Relaxed structures: Fm-3m RbI(110) on Fd-3m Ag2MoO4(110)

3 cells of RbI(110) on 2 of Ag2MoO4(110), with [1-1-2] along [001]; the film is strained by +3.1% and +3.1% in the plane and −2.4% along its normal. The learned potential PET-MAD placed the film on the substrate, for up to three pairs of terminations. DFT then relaxed up to 6 Å on each side of the interface, with the rest of the substrate held and the rest of the film rigid, and the same atoms of each slab alone.

The interface (48 Ag, 21 I, 24 Mo, 96 O and 21 Rb atoms), relaxed in r2SCAN+rVV10:
210
Lattice="0 9.2398 0 -13.0671 0 0 0 0 50.4" pbc="T T F"
O -9.53 0.597 7.278
O -2.997 0.597 7.278
O -6.623 1.494 7.313
O -0.09 1.494 7.313
Ag -12.568 8.697 7.605
Ag -6.035 8.697 7.605
O -10.898 7.411 7.99
O -4.365 7.411 7.99
O -7.994 7.754 8.501
O -1.461 7.754 8.501
Mo -9.6 8.62 8.458
Mo -3.067 8.62 8.458
Ag -11.321 5.443 8.714
Ag -4.788 5.443 8.714
Mo -6.646 2.376 8.816
Mo -0.113 2.376 8.816
O -8.072 3.45 8.847
O -1.538 3.45 8.847
Ag -8.105 5.599 8.794
Ag -1.572 5.599 8.794
O -11.682 3.336 8.95
O -5.148 3.336 8.95
O -9.929 0.175 10.003
O -3.396 0.175 10.003
O -6.721 1.226 10.195
O -0.187 1.226 10.195
Ag -9.827 3.157 10.407
Ag -3.293 3.157 10.407
Ag -13.023 8.08 10.466
Ag -6.489 8.08 10.466
O -12.967 5.686 10.632
O -6.434 5.686 10.632
O -9.769 6.015 10.598
O -3.235 6.015 10.598
Ag -11.364 1.15 11.885
Ag -4.83 1.15 11.885
Ag -8.342 1.185 11.958
Ag -1.808 1.185 11.958
O -11.612 3.544 12.038
O -5.079 3.544 12.038
O -7.983 3.622 11.962
O -1.449 3.622 11.962
Mo -13.042 4.615 12.036
Mo -6.508 4.615 12.036
Mo -9.8 6.988 12.061
Mo -3.266 6.988 12.061
O -11.279 7.989 12.102
O -8.343 8.011 12.111
O -4.746 7.989 12.102
O -1.81 8.011 12.111
O -6.534 5.648 13.474
O 0 5.648 13.474
O -9.8 5.902 13.474
O -3.267 5.902 13.474
Ag -9.8 3.465 13.654
Ag -3.267 3.465 13.654
Ag -6.534 8.085 13.654
Ag 0 8.085 13.654
O -9.8 1.028 13.833
O -3.267 1.028 13.833
O -6.534 1.282 13.833
O 0 1.282 13.833
Mo -9.8 0 15.287
Mo -3.267 0 15.287
Mo -6.534 2.31 15.287
Mo 0 2.31 15.287
O -11.613 3.338 15.287
O -7.988 3.338 15.287
O -5.079 3.338 15.287
O -1.454 3.338 15.287
Ag -11.434 5.775 15.287
Ag -8.167 5.775 15.287
Ag -4.9 5.775 15.287
Ag -1.633 5.775 15.287
O -11.254 8.212 15.287
O -8.346 8.212 15.287
O -4.721 8.212 15.287
O -1.813 8.212 15.287
O -9.8 1.028 16.741
O -3.267 1.028 16.741
O -6.534 1.282 16.741
O 0 1.282 16.741
Ag -9.8 3.465 16.92
Ag -3.267 3.465 16.92
Ag -6.534 8.085 16.92
Ag 0 8.085 16.92
O -6.534 5.648 17.1
O 0 5.648 17.1
O -9.8 5.902 17.1
O -3.267 5.902 17.1
Ag -11.434 1.155 18.554
Ag -8.167 1.155 18.554
Ag -4.9 1.155 18.554
Ag -1.633 1.155 18.554
O -11.613 3.592 18.554
O -7.988 3.592 18.554
O -5.079 3.592 18.554
O -1.454 3.592 18.554
Mo -6.534 4.62 18.554
Mo 0 4.62 18.554
Mo -9.8 6.93 18.554
Mo -3.267 6.93 18.554
O -11.254 7.958 18.554
O -8.346 7.958 18.554
O -4.721 7.958 18.554
O -1.813 7.958 18.554
O -6.534 5.648 20.008
O 0 5.648 20.008
O -9.8 5.902 20.008
O -3.267 5.902 20.008
Ag -9.8 3.465 20.187
Ag -3.267 3.465 20.187
Ag -6.534 8.085 20.187
Ag 0 8.085 20.187
O -9.8 1.028 20.366
O -3.267 1.028 20.366
O -6.534 1.282 20.366
O 0 1.282 20.366
O -11.604 3.352 21.728
Mo -9.805 0.018 21.826
Mo -13.033 2.31 21.811
Mo -6.541 2.336 21.804
O -1.415 3.341 21.813
O -7.987 3.38 21.818
O -5.09 3.357 21.787
Ag -11.505 5.819 21.821
Ag -1.76 5.837 21.803
Ag -4.742 5.867 21.772
O -11.254 8.247 21.817
Mo -3.295 0.069 21.869
Ag -8.156 5.839 21.853
O -8.359 8.241 21.855
O -4.771 8.31 21.876
O -1.856 8.25 21.919
O -3.269 1.202 23.223
Ag -3.226 3.78 23.248
O -9.821 1.099 23.264
O -12.952 1.28 23.256
O -6.577 1.344 23.264
Ag -9.758 3.506 23.398
O -6.269 5.811 23.428
O -0.259 5.747 23.51
O -9.908 5.864 23.588
Ag -0.067 8.123 23.615
Ag -6.492 8.241 23.764
O -11.718 3.712 24.761
O -1.506 3.373 24.914
O -4.954 3.592 24.903
Mo -0.175 4.604 24.905
Ag -8.487 1.079 25.004
Mo -6.136 4.958 25.003
O -4.374 8.357 24.956
Ag -11.533 1.224 25.144
Ag -4.859 1.32 25.114
Mo -9.878 6.854 25.087
O -11.189 8.059 25.075
Ag -1.614 1.267 25.218
O -2.892 5.873 25.17
O -8.323 7.687 25.187
O -7.724 4.361 25.484
O -1.565 8.408 25.589
Mo -3.112 7.491 25.85
O -5.606 6.056 26.236
Ag -9.655 3.486 26.268
O -0.118 5.48 26.379
Ag -3.354 3.887 26.5
O -10.053 5.87 26.537
I -6.916 1.06 27.16
O -3.385 7.55 27.589
Rb -12.654 7.702 27.743
I -11.013 1.716 27.843
Rb -7.675 6.256 27.989
Rb -3.823 0.98 28.615
I -2.003 3.915 28.76
Rb -3.554 6.574 30.372
Rb -8.138 0.727 30.547
I -5.947 3.664 30.497
Rb -12.168 3.717 30.637
I -10.101 6.832 30.558
I -1.246 0.251 30.693
I -10.041 2.166 33.067
Rb -3.508 2.166 33.067
Rb -7.863 5.246 33.067
I -1.33 5.246 33.067
Rb -12.219 8.326 33.067
I -5.686 8.326 33.067
Rb -7.863 0.626 35.591
I -1.33 0.626 35.591
Rb -12.219 3.706 35.591
I -5.686 3.706 35.591
I -10.041 6.786 35.591
Rb -3.508 6.786 35.591
I -10.041 2.166 38.115
Rb -3.508 2.166 38.115
Rb -7.863 5.246 38.115
I -1.33 5.246 38.115
Rb -12.219 8.326 38.115
I -5.686 8.326 38.115
Rb -7.854 0.635 40.691
I -1.325 0.637 40.693
Rb -12.21 3.715 40.691
I -5.681 3.717 40.693
I -10.037 6.796 40.693
Rb -3.498 6.795 40.691
Rb -3.505 2.173 43.045
Rb -7.86 5.253 43.045
Rb -12.216 8.333 43.045
I -10.039 2.175 43.118
I -1.327 5.255 43.118
I -5.683 8.335 43.118

The strained slab of Fm-3m RbI(110) alone (21 I and 21 Rb atoms), relaxed in r2SCAN+rVV10:
42
Lattice="0 9.2398 0 -13.0671 0 0 0 0 28.8" pbc="T T F"
I -10.051 2.164 6.875
Rb -3.513 2.16 6.941
Rb -7.878 5.231 6.944
I -1.328 5.247 6.875
Rb -12.221 8.327 6.949
I -5.693 8.323 6.871
Rb -7.862 0.619 9.301
I -1.335 0.626 9.311
Rb -12.22 3.709 9.309
I -5.691 3.705 9.307
I -10.045 6.785 9.313
Rb -3.509 6.782 9.298
I -10.05 2.155 11.878
Rb -3.516 2.155 11.878
Rb -7.872 5.235 11.878
I -1.339 5.235 11.878
Rb -12.228 8.315 11.878
I -5.694 8.315 11.878
Rb -7.872 0.615 14.402
I -1.339 0.615 14.402
Rb -12.228 3.695 14.402
I -5.694 3.695 14.402
I -10.05 6.775 14.402
Rb -3.516 6.775 14.402
I -10.05 2.155 16.927
Rb -3.516 2.155 16.927
Rb -7.872 5.235 16.927
I -1.339 5.235 16.927
Rb -12.228 8.315 16.927
I -5.694 8.315 16.927
Rb -7.863 0.625 19.502
I -1.334 0.626 19.504
Rb -12.218 3.704 19.502
I -5.69 3.706 19.504
I -10.046 6.786 19.504
Rb -3.507 6.784 19.502
I -10.047 2.164 21.929
Rb -3.513 2.163 21.857
Rb -7.869 5.242 21.857
I -1.336 5.244 21.929
Rb -12.225 8.322 21.857
I -5.692 8.324 21.929
